Relaxed structures from a DFT study of interstitial Na at the intrinsic stacking fault on (111) in InAs (F-43m)

They can include metastable forms, forms that only their symmetry keeps from distorting, and reference structures, such as a clean host or a free molecule. Many lattices were held, and may come from another functional. Learned potentials proposed many of the starting structures, and made any amorphous part.

A periodic cell with the fault and a point defect at one site (96 As, 96 In and 1 Na atoms, charge +1), relaxed in r2SCAN:
193
Lattice="13.0058 -7.5089 0 0 15.0178 0 0 0 28.3332" pbc="T T T"
As 6.511 -3.759 2.646
As 10.844 -3.758 2.644
As 0.005 -0.002 2.644
As 4.337 -0.001 2.634
As 8.678 -0.004 2.645
As 2.172 3.751 2.644
As 6.505 3.75 2.647
As 10.843 3.755 2.645
As 0.005 7.502 2.634
As 4.338 7.505 2.645
As 8.679 7.508 2.635
As 2.173 11.264 2.646
In 8.68 -5.012 3.522
In 6.503 -1.251 3.509
In 10.848 -1.256 3.521
In 2.174 -1.249 3.522
In 0.006 2.5 3.522
In 4.336 2.497 3.522
In 8.676 2.501 3.518
In 2.168 6.253 3.522
In 6.513 6.258 3.51
In 10.842 6.26 3.522
In 0.005 10.003 3.51
In 4.341 10.009 3.518
As 10.853 -1.256 6.183
As 2.176 -1.245 6.184
As 6.492 -1.245 6.166
As 0.006 2.5 6.184
As 4.334 2.492 6.184
As 8.676 2.5 6.178
As 2.164 6.253 6.183
As 6.524 6.263 6.167
As 10.84 6.264 6.184
As 0.005 9.991 6.167
As 4.341 10.009 6.178
As 8.683 10.001 6.184
In 8.665 -2.499 7.004
In 4.351 5.009 7.006
In 0.005 12.499 7.005
In 10.853 -6.255 7.081
In 10.839 1.247 7.058
In 2.165 1.253 7.083
In 6.51 1.253 7.058
In 0.006 4.993 7.08
In 8.68 5 7.059
In 2.178 8.757 7.059
In 6.508 8.762 7.058
In 4.337 12.509 7.058
As 4.323 -2.496 9.716
As 8.571 -2.446 9.665
As 10.844 1.227 9.716
As 6.49 1.259 9.716
As 8.692 5.013 9.717
As 4.442 5.061 9.666
As 2.173 8.736 9.717
As 6.526 8.767 9.716
As 0.004 12.392 9.666
As 10.873 -6.243 9.752
As 2.143 1.264 9.755
As 0.004 4.969 9.751
In 10.685 -3.666 10.549
In 4.327 0.005 10.615
In 8.659 0.032 10.619
In 6.545 3.749 10.62
In 10.822 3.719 10.619
In 2.327 3.841 10.551
In 0.006 7.489 10.616
In 4.358 7.539 10.619
In 8.692 7.515 10.615
In 2.194 11.229 10.619
In 6.47 11.257 10.62
In 0.004 14.833 10.553
Na 0.001 2.501 11.89
As 10.815 -3.743 13.269
As 4.357 -0.014 13.274
As 8.677 0.002 13.276
As 6.51 3.745 13.277
As 10.836 3.749 13.277
As 2.196 3.765 13.27
As 0.005 7.525 13.275
As 4.337 7.509 13.277
As 8.659 7.495 13.275
As 2.177 11.259 13.277
As 6.503 11.253 13.277
As 0.003 14.983 13.272
In 8.641 -2.488 14.189
In 2.208 1.225 14.19
In 6.511 1.247 14.181
In 10.84 1.25 14.18
In 0.003 5.044 14.192
In 4.37 5.02 14.189
In 8.672 4.998 14.179
In 10.804 8.736 14.193
In 2.175 8.76 14.18
In 6.503 8.755 14.18
In 0.003 12.472 14.19
In 4.341 12.506 14.181
As 8.671 -2.505 16.838
As 2.173 1.246 16.837
As 6.507 1.248 16.835
As 10.842 1.247 16.835
As 0.005 5.003 16.839
As 4.343 5.003 16.839
As 8.676 5.001 16.834
As 2.173 8.756 16.834
As 6.508 8.757 16.835
As 10.842 8.756 16.839
As 0.005 12.506 16.84
As 4.339 12.51 16.835
In 10.839 -3.756 17.719
In 4.344 -0.007 17.723
In 8.675 0 17.723
In 6.511 3.75 17.723
In 10.84 3.748 17.724
In 2.175 3.751 17.719
In 0.005 7.51 17.723
In 4.341 7.509 17.723
In 8.671 7.502 17.723
In 2.176 11.256 17.724
In 6.504 11.258 17.724
In 0.005 15.011 17.718
As 6.507 -3.758 20.372
As 10.842 -3.758 20.367
As 4.339 -0.004 20.371
As 8.674 -0.004 20.371
As 10.843 3.75 20.371
As 2.173 3.75 20.367
As 6.508 3.751 20.371
As 0.005 7.504 20.371
As 4.341 7.504 20.371
As 8.675 7.505 20.371
As 2.172 11.258 20.371
As 0.005 15.013 20.367
In 0.005 2.499 21.248
In 8.675 -5.01 21.254
In 6.507 -1.255 21.254
In 10.842 -1.255 21.253
In 4.341 2.499 21.254
In 8.676 2.499 21.255
In 2.173 6.253 21.253
In 6.508 6.254 21.255
In 10.843 6.253 21.253
In 0.005 10.007 21.255
In 4.34 10.007 21.254
In 2.172 13.761 21.254
As 8.676 -5.009 23.905
As 2.173 -1.255 23.905
As 6.508 -1.255 23.906
As 10.843 -1.255 23.905
As 0.005 2.499 23.9
As 4.34 2.5 23.905
As 8.675 2.499 23.906
As 2.173 6.253 23.905
As 6.508 6.254 23.906
As 10.844 6.254 23.905
As 0.005 10.008 23.906
As 4.341 10.008 23.905
In 10.844 -6.26 24.784
In 4.341 -2.507 24.787
In 8.676 -2.506 24.787
In 2.172 1.249 24.784
In 6.509 1.248 24.787
In 10.843 1.248 24.787
In 0.005 5.001 24.783
In 4.341 5.003 24.787
In 8.676 5.002 24.787
In 2.174 8.757 24.787
In 6.508 8.757 24.787
In 0.005 12.511 24.787
As 10.845 -6.259 27.438
As 4.341 -2.507 27.441
As 8.676 -2.507 27.442
As 2.171 1.249 27.437
As 6.51 1.248 27.441
As 10.843 1.25 27.441
As 0.005 5 27.437
As 4.34 5.003 27.442
As 8.674 5.001 27.441
As 2.173 8.759 27.441
As 6.507 8.757 27.441
As 0.005 12.512 27.442
In 6.51 -3.759 28.322
In 10.844 -3.758 28.32
In 0.005 -0.003 28.32
In 4.339 -0.002 28.312
In 8.678 -0.004 28.321
In 2.173 3.751 28.319
In 6.507 3.75 28.322
In 10.843 3.753 28.321
In 0.006 7.503 28.311
In 4.339 7.505 28.321
In 8.678 7.507 28.312
In 2.173 11.262 28.321

A periodic cell with the fault and a point defect at one site (96 As, 96 In and 1 Na atoms, charge +1), relaxed in r2SCAN:
193
Lattice="13.0058 -7.5089 0 0 15.0178 0 0 0 28.3332" pbc="T T T"
As 6.507 -3.757 2.641
As 10.846 -3.764 2.642
As 0.001 0.004 2.642
As 4.343 0.004 2.641
As 8.657 0.008 2.627
As 6.503 3.745 2.641
As 2.172 3.751 2.64
As 10.843 3.752 2.64
As 0.012 7.506 2.641
As 4.332 7.506 2.641
As 8.693 7.517 2.628
As 2.172 11.24 2.628
In 8.674 -5.003 3.522
In 6.504 -1.258 3.521
In 10.83 -1.247 3.462
In 0.011 2.504 3.531
In 4.333 2.504 3.531
In 8.677 2.506 3.521
In 2.172 6.247 3.53
In 6.52 6.262 3.462
In 10.846 6.251 3.521
In -0.001 10.008 3.521
In 4.345 10.008 3.521
In 2.172 13.749 3.462
As 10.714 -1.18 6.125
As 6.634 6.327 6.125
As 2.171 13.616 6.125
As 8.695 -4.996 6.18
As 6.485 -1.243 6.18
As 0.025 2.512 6.199
As 4.317 2.512 6.2
As 8.654 2.512 6.18
As 2.17 6.23 6.199
As 10.862 6.266 6.18
As 0.004 9.985 6.18
As 4.34 9.984 6.18
In 12.822 -2.398 6.995
In 2.172 1.033 6.996
In 4.524 5.111 6.995
In 10.855 -6.253 7.082
In 8.626 -2.51 7.088
In 6.495 1.256 7.082
In 10.823 1.293 7.088
In 8.723 4.998 7.088
In 12.981 4.964 7.088
In 2.172 8.743 7.082
In 6.527 8.801 7.088
In 4.367 12.472 7.087
Na 2.168 3.752 7.958
As 10.844 -6.26 9.731
As 8.675 -2.505 9.734
As 6.505 1.249 9.731
As 10.842 1.246 9.734
As 2.171 1.266 9.711
As 0.022 4.992 9.71
As 4.32 4.99 9.71
As 8.674 5.004 9.734
As 2.172 8.754 9.731
As 6.507 8.754 9.734
As 0.006 12.511 9.734
As 4.338 12.511 9.734
In 10.847 -3.757 10.617
In 0.007 -0.001 10.618
In 4.337 0 10.617
In 8.672 -0.002 10.626
In 6.502 3.752 10.617
In 10.842 3.751 10.63
In 0.006 7.501 10.618
In 4.338 7.499 10.617
In 8.678 7.507 10.626
In 2.172 11.256 10.626
In 6.507 11.259 10.63
In 2.171 3.749 10.847
As 10.84 -3.759 13.276
As 4.343 -0.007 13.276
As 8.673 -0.003 13.282
As 6.512 3.749 13.276
As 10.843 3.751 13.284
As 0.004 7.509 13.276
As 4.341 7.508 13.276
As 8.677 7.506 13.282
As 2.173 11.256 13.282
As 6.507 11.259 13.284
As 0.002 15.011 13.277
As 2.172 3.75 13.436
In 10.843 -6.261 14.176
In 8.673 -2.506 14.172
In 12.967 -2.482 14.205
In 2.172 1.198 14.205
In 6.507 1.247 14.176
In 10.84 1.249 14.172
In 4.383 5.026 14.205
In 8.677 5.004 14.172
In 2.173 8.755 14.176
In 6.51 8.757 14.172
In 0.005 12.508 14.173
In 4.339 12.508 14.172
As 10.845 -6.26 16.833
As 4.341 -2.507 16.83
As 8.676 -2.506 16.829
As 6.509 1.248 16.833
As 10.844 1.248 16.83
As 8.678 5.003 16.829
As 2.174 8.755 16.833
As 6.51 8.757 16.83
As 0.007 12.511 16.83
As 13.004 -2.502 16.855
As 2.174 1.238 16.854
As 4.35 5.007 16.854
In 6.509 -3.758 17.712
In 10.837 -3.76 17.724
In 4.348 -0.009 17.724
In 8.678 -0.004 17.713
In 6.518 3.749 17.724
In 2.174 3.751 17.713
In 10.845 3.751 17.712
In 0.004 7.514 17.725
In 4.344 7.513 17.724
In 8.677 7.505 17.714
In 2.175 11.26 17.714
In 0.001 15.009 17.725
As 6.509 -3.758 20.364
As 10.841 -3.759 20.373
As 4.344 -0.005 20.373
As 8.677 -0.003 20.365
As 6.512 3.75 20.374
As 2.174 3.751 20.364
As 10.844 3.751 20.364
As 0.006 7.509 20.374
As 4.342 7.509 20.373
As 8.677 7.506 20.365
As 2.174 11.26 20.366
As 0.004 15.013 20.374
In 2.175 -1.256 21.249
In 6.512 -1.257 21.25
In 10.843 -1.254 21.249
In 0.007 2.5 21.247
In 4.341 2.5 21.246
In 8.681 2.498 21.25
In 2.174 6.254 21.247
In 6.511 6.255 21.249
In 10.841 6.252 21.25
In 0.006 10.013 21.25
In 4.342 10.012 21.25
In 8.673 10.007 21.25
As 2.174 -1.255 23.904
As 6.511 -1.256 23.904
As 10.844 -1.254 23.904
As 0.008 2.501 23.9
As 4.34 2.501 23.9
As 8.679 2.499 23.904
As 2.174 6.252 23.901
As 6.509 6.254 23.904
As 10.843 6.253 23.904
As 0.005 10.011 23.904
As 4.342 10.011 23.904
As 8.674 10.008 23.904
In 10.845 -6.26 24.773
In 4.342 -2.504 24.784
In 8.678 -2.507 24.783
In 2.174 1.248 24.78
In 6.508 1.249 24.773
In 10.846 1.248 24.784
In 0.006 5.003 24.78
In 4.342 5.003 24.78
In 8.676 5.002 24.784
In 2.174 8.756 24.773
In 6.507 8.757 24.783
In 0.006 12.514 24.784
As 10.848 -6.258 27.429
As 4.341 -2.504 27.441
As 8.678 -2.507 27.44
As 2.173 1.249 27.437
As 10.845 1.248 27.44
As 6.505 1.25 27.428
As 0.006 5.003 27.437
As 4.341 5.003 27.437
As 8.674 5.002 27.441
As 2.174 8.753 27.429
As 6.507 8.757 27.44
As 0.006 12.514 27.441
In 6.509 -3.757 28.314
In 10.847 -3.76 28.314
In 0.005 0.001 28.314
In 4.342 0.001 28.314
In 8.67 0.001 28.304
In 6.506 3.749 28.314
In 2.173 3.752 28.312
In 10.844 3.752 28.314
In 0.009 7.505 28.313
In 4.338 7.505 28.314
In 8.682 7.51 28.304
In 2.173 11.253 28.304

A periodic cell with the fault and a point defect at one site (96 As, 96 In and 1 Na atoms, charge +1), relaxed in r2SCAN:
193
Lattice="13.0058 -7.5089 0 0 15.0178 0 0 0 28.3332" pbc="T T T"
As 6.501 -3.753 2.637
As 10.839 -3.758 2.636
As 0.002 0 2.624
As 4.334 -0.001 2.635
As 8.666 0 2.626
As 2.167 3.752 2.635
As 6.501 3.752 2.635
As 10.834 3.751 2.636
As 0.002 7.505 2.637
As 4.334 7.503 2.626
As 8.666 7.505 2.636
As 2.166 11.264 2.636
In 10.832 -1.251 3.501
In 2.165 -1.249 3.513
In 6.503 -1.248 3.514
In 0.002 2.498 3.512
In 4.334 2.501 3.512
In 8.666 2.498 3.513
In 2.172 6.254 3.514
In 6.497 6.254 3.513
In 10.842 6.259 3.5
In -0.001 10.01 3.508
In 4.334 10.004 3.501
In 8.669 10.01 3.508
As 2.163 -1.244 6.174
As 6.506 -1.243 6.175
As 10.822 -1.244 6.157
As 0.005 2.494 6.174
As 4.334 2.502 6.175
As 8.664 2.495 6.174
As 2.177 6.255 6.175
As 6.493 6.255 6.175
As 10.853 6.265 6.157
As -0.001 10.01 6.168
As 4.334 9.993 6.157
As 8.669 10.011 6.168
In 10.835 -6.254 7.049
In 8.667 -2.507 7.05
In 12.995 -2.498 6.997
In 10.839 1.255 7.05
In 8.681 5.011 6.996
In 2.163 8.759 7.05
In 6.507 8.759 7.05
In 0.002 12.51 7.049
In 4.335 12.502 6.996
In 2.175 1.256 7.07
In 6.494 1.256 7.071
In 4.335 4.995 7.071
As 10.856 -6.246 9.706
As 8.652 -2.493 9.707
As 12.903 -2.443 9.657
As 2.196 1.268 9.742
As 6.473 1.271 9.744
As 10.82 1.261 9.707
As 4.335 4.971 9.744
As 8.775 5.067 9.657
As 2.168 8.741 9.707
As 6.502 8.74 9.708
As 4.335 12.397 9.657
As 0.018 12.525 9.706
In 4.336 -0.178 10.539
In 2.012 3.843 10.541
In 6.661 3.847 10.543
In 10.801 -3.756 10.61
In 0.014 0.008 10.605
In 8.655 0.009 10.605
In 12.989 0.034 10.611
In 10.877 3.752 10.61
In 4.335 7.491 10.604
In 8.688 7.544 10.61
In 2.147 11.233 10.61
In 6.523 11.233 10.611
Na 4.337 2.503 11.891
As 6.509 -3.755 13.268
As 10.835 -3.758 13.267
As 4.335 -0.028 13.26
As 8.686 -0.008 13.264
As 2.141 3.77 13.261
As 6.529 3.771 13.262
As 10.842 3.751 13.267
As 0.002 7.516 13.268
As 4.335 7.528 13.264
As 8.668 7.516 13.267
As 12.988 7.5 13.265
As 2.162 11.264 13.267
In 8.672 -2.505 14.171
In 12.972 -2.483 14.179
In 2.129 1.23 14.183
In 6.539 1.23 14.184
In 10.841 1.252 14.171
In 4.334 5.05 14.183
In 8.704 5.026 14.179
In 13.003 5.003 14.17
In 2.166 8.765 14.17
In 6.504 8.764 14.171
In 10.833 8.761 14.171
In 4.335 12.478 14.178
As 10.838 -6.255 16.825
As 4.336 -2.505 16.828
As 8.671 -2.501 16.825
As 13.003 -2.5 16.829
As 2.167 1.252 16.83
As 6.504 1.253 16.83
As 10.838 1.254 16.825
As 4.336 5.009 16.83
As 8.675 5.01 16.829
As 2.168 8.762 16.825
As 6.504 8.761 16.825
As 0.001 12.516 16.825
In 6.507 -3.755 17.713
In 10.836 -3.754 17.714
In 4.336 -0.002 17.71
In 8.676 -0.001 17.714
In 2.165 3.758 17.71
In 6.507 3.758 17.709
In 10.843 3.755 17.714
In 0 7.515 17.713
In 4.336 7.516 17.715
In 8.672 7.514 17.714
In 13.002 7.508 17.714
In 2.166 11.263 17.714
As 6.502 -3.754 20.362
As 10.837 -3.753 20.362
As 0 0.001 20.362
As 4.335 0 20.358
As 8.67 0.001 20.362
As 2.166 3.756 20.358
As 6.503 3.756 20.358
As 10.838 3.756 20.362
As -0.001 7.51 20.362
As 4.335 7.509 20.362
As 8.671 7.51 20.362
As 2.168 11.263 20.362
In 8.67 -5.005 21.245
In 2.168 -1.252 21.244
In 6.503 -1.251 21.244
In 10.838 -1.25 21.246
In -0.001 2.504 21.244
In 4.335 2.504 21.239
In 8.671 2.504 21.244
In 2.167 6.259 21.244
In 6.504 6.259 21.244
In 10.838 6.258 21.246
In 0 10.013 21.245
In 4.335 10.012 21.246
As 8.669 -5.006 23.896
As 2.167 -1.252 23.896
As 6.502 -1.252 23.896
As 10.837 -1.252 23.897
As -0.001 2.503 23.896
As 4.334 2.503 23.891
As 8.669 2.503 23.896
As 2.166 6.257 23.896
As 6.502 6.257 23.896
As 10.837 6.257 23.897
As -0.001 10.011 23.896
As 4.334 10.011 23.897
In 10.837 -6.257 24.777
In 4.334 -2.503 24.778
In 8.67 -2.503 24.778
In 2.168 1.252 24.774
In 6.501 1.251 24.775
In 10.837 1.251 24.778
In -0.001 5.005 24.778
In 4.334 5.004 24.775
In 8.67 5.006 24.778
In 2.167 8.76 24.778
In 6.502 8.76 24.778
In -0.001 12.514 24.778
As 8.67 -2.505 27.432
As 10.839 1.249 27.432
As 2.169 1.251 27.428
As 6.5 1.251 27.429
As -0.001 5.004 27.432
As 4.334 5.002 27.429
As 8.669 5.004 27.432
As 13.003 5.003 27.431
As 2.166 8.76 27.432
As 6.502 8.761 27.432
As 10.835 8.759 27.431
As 4.334 12.514 27.432
In 6.502 -3.754 28.312
In 10.838 -3.757 28.312
In 0.001 0 28.301
In 4.334 -0.001 28.311
In 8.668 0 28.304
In 2.167 3.753 28.311
In 6.501 3.753 28.31
In 10.836 3.752 28.312
In 0.001 7.507 28.312
In 4.334 7.506 28.304
In 8.668 7.507 28.312
In 2.166 11.264 28.312

A periodic cell with the fault and a point defect at one site (96 As, 96 In and 1 Na atoms, charge +1), relaxed in r2SCAN:
193
Lattice="13.0058 -7.5089 0 0 15.0178 0 0 0 28.3332" pbc="T T T"
In 8.678 -0.006 0.002
In 4.334 7.519 0.002
In 12.996 7.504 0.003
As 6.503 -3.754 2.64
As 10.837 -3.756 2.64
As 4.334 0 2.644
As 2.166 3.755 2.644
As 6.502 3.754 2.645
As 10.837 3.753 2.64
As 0 7.509 2.64
As 8.668 7.509 2.64
As 2.166 11.264 2.64
As 8.673 -0.002 2.651
As 4.334 7.513 2.651
As 13.001 7.507 2.652
In 8.67 -5.006 3.522
In 13.004 -5.005 3.524
In 2.167 -1.252 3.524
In 6.502 -1.252 3.524
In 10.842 -1.254 3.525
In 4.334 2.503 3.525
In 8.67 2.503 3.524
In 2.167 6.258 3.524
In 6.503 6.258 3.524
In 10.832 6.255 3.525
In -0.001 10.012 3.522
In 4.334 10.018 3.525
As 8.669 -5.006 6.176
As 2.167 -1.25 6.178
As 6.501 -1.25 6.178
As 10.841 -1.253 6.178
As 0 2.503 6.178
As 4.334 2.503 6.179
As 8.668 2.503 6.178
As 2.167 6.257 6.178
As 6.502 6.256 6.178
As 10.833 6.255 6.178
As -0.001 10.012 6.176
As 4.335 10.017 6.178
In 10.838 -6.258 7.051
In 4.334 -2.499 7.06
In 8.671 -2.501 7.051
In 2.167 1.252 7.058
In 6.502 1.252 7.058
In 10.836 1.251 7.051
In 0.002 5.005 7.06
In 4.334 5.006 7.058
In 8.668 5.005 7.06
In 2.169 8.761 7.051
In 6.501 8.76 7.051
In -0.001 12.516 7.051
As 10.842 -6.258 9.705
As 4.334 -2.502 9.716
As 8.669 -2.499 9.705
As 2.169 1.253 9.715
As 6.501 1.252 9.715
As 10.834 1.251 9.705
As 0 5.005 9.716
As 4.335 5.004 9.715
As 8.669 5.006 9.716
As 2.17 8.758 9.705
As 6.499 8.758 9.705
As 0.001 12.519 9.706
In 6.506 -3.758 10.582
In 10.832 -3.756 10.583
In 0.002 0.002 10.596
In 4.335 0.002 10.599
In 8.668 0.002 10.596
In 13.004 0.005 10.582
In 2.168 3.754 10.599
In 6.502 3.754 10.599
In 10.843 3.753 10.582
In 4.335 7.506 10.596
In 8.672 7.515 10.582
In 2.163 11.26 10.583
As 10.826 -3.759 13.247
As 13.003 0.014 13.246
As 10.85 3.75 13.247
As 8.673 7.521 13.247
As 2.157 11.255 13.247
As 6.513 11.254 13.246
As 0.001 0.001 13.264
As 4.335 0.004 13.27
As 8.668 0.001 13.264
As 2.171 3.752 13.27
As 6.498 3.752 13.27
As 4.335 7.507 13.264
In 10.84 -6.256 14.142
In 8.667 -2.502 14.142
In 12.993 -2.496 14.086
In 10.835 1.253 14.142
In 8.681 5.012 14.087
In 2.166 8.757 14.142
In 6.503 8.757 14.142
In 0.002 12.515 14.143
In 4.335 12.5 14.086
In 2.163 1.249 14.157
In 6.505 1.249 14.157
In 4.334 5.009 14.157
As 10.858 -6.244 16.808
As 8.65 -2.492 16.808
As 12.877 -2.428 16.756
As 2.187 1.263 16.832
As 6.481 1.264 16.832
As 10.818 1.264 16.808
As 4.335 4.981 16.832
As 8.799 5.08 16.756
As 2.166 8.737 16.808
As 6.504 8.737 16.808
As 4.335 12.366 16.756
As 0.021 12.525 16.808
In 4.335 -0.216 17.623
In 1.98 3.862 17.625
In 6.691 3.863 17.626
In 10.79 -3.76 17.717
In 0.01 0.006 17.71
In 8.659 0.006 17.709
In 12.987 0.045 17.718
In 10.887 3.748 17.717
In 4.335 7.496 17.709
In 8.69 7.555 17.717
In 2.139 11.225 17.717
In 6.533 11.224 17.718
Na 4.336 2.502 18.584
As 4.334 0.02 20.339
As 2.184 3.744 20.34
As 6.484 3.744 20.341
As 6.502 -3.754 20.365
As 10.839 -3.754 20.364
As 8.671 -0.001 20.359
As 10.836 3.754 20.364
As 0 7.508 20.365
As 4.335 7.51 20.358
As 8.669 7.507 20.364
As 13.004 7.508 20.359
As 2.168 11.264 20.364
In 10.837 -1.251 21.25
In 2.168 -1.247 21.241
In 6.502 -1.246 21.241
In 0.004 2.501 21.241
In 8.665 2.5 21.241
In 2.172 6.254 21.242
In 6.498 6.254 21.241
In 10.838 6.258 21.25
In 8.67 -5.006 21.256
In 0 10.012 21.256
In 4.335 10.011 21.25
In 4.334 2.502 21.472
As 8.669 -5.006 23.904
As 13.001 -5.002 23.894
As 6.499 -1.257 23.894
As 10.837 -1.252 23.9
As 8.672 2.507 23.894
As 2.161 6.258 23.894
As 6.507 6.258 23.894
As 10.837 6.257 23.899
As -0.001 10.012 23.904
As 4.334 10.012 23.9
As 2.169 13.761 23.894
As 4.334 2.502 24.057
In 8.671 -2.503 24.785
In 13.003 -2.502 24.791
In 2.123 1.226 24.818
In 6.545 1.226 24.818
In 10.838 1.251 24.786
In 8.672 5.007 24.791
In 13.003 5.005 24.786
In 4.334 5.056 24.818
In 2.167 8.762 24.786
In 6.502 8.761 24.786
In 10.836 8.759 24.786
In 4.334 12.513 24.791
As 8.669 -2.503 27.436
As 13.002 -2.502 27.44
As 10.836 1.251 27.437
As 8.671 5.007 27.44
As 13.004 5.007 27.437
As 2.167 8.76 27.437
As 6.501 8.76 27.437
As 10.837 8.759 27.437
As 4.333 12.512 27.44
As 2.158 1.247 27.461
As 6.509 1.247 27.461
As 4.334 5.014 27.461
In 6.503 -3.755 28.322
In 10.835 -3.756 28.321
In 4.334 -0.006 28.327
In 2.162 3.757 28.327
In 6.506 3.757 28.328
In 10.839 3.753 28.321
In -0.001 7.511 28.322
In 8.669 7.511 28.321
In 2.164 11.263 28.321

A periodic cell with the fault and a point defect at one site (96 As, 96 In and 1 Na atoms, charge +1), relaxed in r2SCAN:
193
Lattice="13.0058 -7.5089 0 0 15.0178 0 0 0 28.3332" pbc="T T T"
As 13.004 -7.509 2.64
As 6.501 -3.751 2.635
As 10.841 -3.754 2.635
As 4.335 0.001 2.638
As 8.671 0 2.639
As 2.168 3.755 2.638
As 6.502 3.754 2.639
As 10.835 3.754 2.634
As 0.002 7.507 2.635
As 4.335 7.51 2.639
As 8.668 7.507 2.634
As 2.169 11.267 2.634
In 8.671 -5.006 3.502
In 10.84 -1.252 3.516
In 2.168 -1.249 3.518
In 6.502 -1.249 3.518
In 0.002 2.503 3.518
In 4.335 2.503 3.519
In 8.669 2.503 3.518
In 2.169 6.257 3.519
In 6.502 6.257 3.518
In 10.836 6.256 3.516
In 0 10.013 3.503
In 4.335 10.015 3.515
As 8.669 -5.007 6.156
As 6.502 -1.25 6.176
As 10.842 -1.255 6.173
As 2.166 -1.25 6.176
As 0.001 2.501 6.176
As 4.334 2.502 6.177
As 8.668 2.501 6.176
As 2.169 6.256 6.176
As 6.5 6.255 6.176
As 10.832 6.254 6.173
As -0.001 10.011 6.156
As 4.335 10.017 6.173
In 8.672 -2.508 7.039
In 10.842 1.252 7.039
In 13.003 5 7.039
In 2.165 8.764 7.039
In 6.505 8.763 7.039
In 10.832 8.76 7.039
In 4.334 -2.499 7.056
In 2.169 1.252 7.058
In 6.501 1.251 7.058
In 0.003 5.003 7.056
In 4.335 5.003 7.058
In 8.666 5.003 7.056
As 4.334 -2.498 9.717
As 8.672 -2.517 9.695
As 2.171 1.252 9.721
As 6.497 1.252 9.721
As 10.848 1.253 9.695
As 0.004 5.001 9.717
As 4.334 4.999 9.721
As 8.663 5.001 9.718
As 13.001 4.992 9.695
As 2.157 8.768 9.695
As 6.51 8.767 9.695
As 10.824 8.762 9.695
In 8.68 -0.008 10.539
In 4.334 7.52 10.539
In 12.993 7.501 10.54
In 6.502 -3.752 10.59
In 10.84 -3.758 10.591
In 4.334 -0.001 10.617
In 2.167 3.753 10.617
In 6.501 3.752 10.617
In 10.834 3.751 10.591
In 0.002 7.506 10.59
In 8.666 7.506 10.591
In 2.166 11.266 10.591
As 8.774 -0.063 13.208
As 12.901 7.448 13.208
As 4.334 7.628 13.208
As 10.854 -3.768 13.257
As 6.501 -3.735 13.257
As 4.335 0.031 13.297
As 2.196 3.736 13.297
As 6.468 3.733 13.297
As 10.817 3.742 13.257
As 0.017 7.496 13.257
As 8.65 7.496 13.257
As 2.164 11.283 13.257
In 2.011 1.16 14.091
In 6.659 1.156 14.093
In 4.332 5.186 14.093
In 4.332 -2.489 14.156
In 8.686 -2.54 14.16
In 10.875 1.252 14.16
In 0.012 4.994 14.156
In 8.651 4.994 14.154
In 12.985 4.97 14.16
In 2.144 8.791 14.16
In 6.522 8.791 14.159
In 10.797 8.76 14.16
Na 4.336 2.502 15.437
As 10.834 -6.253 16.818
As 8.668 -2.509 16.818
As 12.988 -2.493 16.816
As 2.142 1.236 16.811
As 6.529 1.235 16.812
As 10.841 1.256 16.817
As 4.334 5.036 16.812
As 8.687 5.015 16.814
As 2.161 8.761 16.818
As 6.508 8.76 16.817
As 0.002 12.509 16.818
As 4.335 12.495 16.816
In 10.834 -3.755 17.716
In 4.335 -0.043 17.729
In 8.704 -0.02 17.726
In 13.003 0.004 17.716
In 2.13 3.776 17.729
In 6.54 3.775 17.728
In 10.842 3.755 17.716
In 4.334 7.547 17.725
In 8.672 7.512 17.715
In 12.974 7.491 17.725
In 2.165 11.26 17.716
In 6.505 11.259 17.716
As 10.835 -3.753 20.363
As 0 0.001 20.367
As 4.335 0 20.368
As 8.67 0.001 20.368
As 13.004 0.002 20.363
As 2.167 3.755 20.368
As 6.503 3.755 20.368
As 10.84 3.756 20.362
As 4.335 7.51 20.367
As 8.672 7.511 20.362
As 2.167 11.261 20.363
As 6.503 11.262 20.363
In 4.335 2.504 21.25
In 8.671 -5.005 21.253
In 13 -5.004 21.25
In 6.505 -1.256 21.25
In 10.84 -1.252 21.252
In 8.677 2.505 21.25
In 2.164 6.263 21.25
In 6.507 6.263 21.25
In 10.837 6.258 21.251
In 0 10.013 21.253
In 4.335 10.015 21.252
In 2.166 13.761 21.25
As 8.67 -5.005 23.901
As 6.503 -1.25 23.899
As 10.838 -1.25 23.901
As 2.167 -1.25 23.899
As 0 2.504 23.899
As 4.335 2.504 23.899
As 8.67 2.504 23.899
As 2.168 6.259 23.899
As 6.503 6.258 23.899
As 10.839 6.259 23.9
As 0 10.013 23.901
As 4.335 10.013 23.9
In 10.838 -6.256 24.784
In 4.335 -2.501 24.782
In 8.671 -2.502 24.784
In 2.168 1.253 24.783
In 6.504 1.252 24.784
In 10.838 1.253 24.784
In 0.001 5.007 24.782
In 4.335 5.008 24.783
In 8.671 5.007 24.782
In 2.168 8.762 24.784
In 6.503 8.761 24.784
In 0 12.516 24.784
As 10.839 -6.257 27.436
As 4.335 -2.5 27.433
As 8.671 -2.502 27.436
As 2.167 1.252 27.435
As 6.503 1.253 27.435
As 10.838 1.252 27.436
As 0.002 5.006 27.433
As 4.336 5.007 27.435
As 8.669 5.006 27.433
As 2.168 8.762 27.435
As 6.502 8.762 27.435
As -0.001 12.516 27.436
In 6.502 -3.752 28.314
In 10.84 -3.753 28.314
In 0 0.001 28.319
In 4.336 0.002 28.316
In 8.671 0.001 28.317
In 2.169 3.755 28.316
In 6.503 3.755 28.318
In 10.837 3.756 28.314
In 0.001 7.508 28.314
In 4.336 7.51 28.317
In 8.67 7.509 28.314
In 2.169 11.266 28.314
